Relaxed structures: I4/mmm TiAl3(112) on Pmc21 AlInN2(010) [wurtzite (10-10)]

2 cells of TiAl3(112) on 3 of AlInN2(010), with [1-10] along [001]; the film is strained by −0.5% and −2.4% in the plane and +0.5% along its normal. The learned potential PET-MAD placed the film on the substrate, for up to three pairs of terminations. DFT then relaxed up to 6 Å on each side of the interface, with the rest of the substrate held and the rest of the film rigid, and the same atoms of each slab alone.

The strained slab of I4/mmm TiAl3(112) alone (36 Al and 12 Ti atoms), relaxed in r2SCAN+rVV10:
48
Lattice="0 5.3682 0 -9.8641 0 0 0 0 25.6" pbc="T T F"
Al -5.826 3.626 6.931
Al -0.893 3.626 6.931
Al -8.207 2.243 7.045
Al -3.275 2.243 7.045
Al -8.207 5.01 7.045
Al -3.275 5.01 7.045
Ti -5.703 0.942 7.132
Ti -0.771 0.942 7.132
Al -6.776 2.288 9.338
Al -1.844 2.288 9.338
Ti -9.248 3.626 9.312
Ti -4.316 3.626 9.312
Al -6.776 4.963 9.338
Al -1.844 4.963 9.338
Al -9.222 0.942 9.379
Al -4.29 0.942 9.379
Ti -7.834 0.941 11.65
Ti -2.902 0.941 11.65
Al -7.837 3.626 11.648
Al -2.905 3.626 11.648
Al -5.367 2.279 11.651
Al -0.435 2.279 11.651
Al -5.367 4.972 11.652
Al -0.435 4.972 11.652
Al -6.431 0.942 13.941
Al -1.499 0.942 13.941
Al -8.894 2.288 13.945
Al -3.962 2.288 13.945
Ti -6.429 3.625 13.943
Ti -1.497 3.625 13.943
Al -8.893 4.963 13.944
Al -3.961 4.963 13.944
Ti -4.997 0.943 16.247
Ti -0.065 0.943 16.247
Al -7.472 2.279 16.239
Al -2.54 2.279 16.239
Al -5.027 3.627 16.202
Al -0.095 3.627 16.202
Al -7.473 4.974 16.24
Al -2.541 4.974 16.24
Al -6.012 2.313 18.526
Al -1.08 2.313 18.526
Ti -8.538 3.625 18.471
Ti -3.606 3.625 18.471
Al -6.013 4.938 18.525
Al -1.081 4.938 18.525
Al -8.398 0.941 18.593
Al -3.466 0.941 18.593
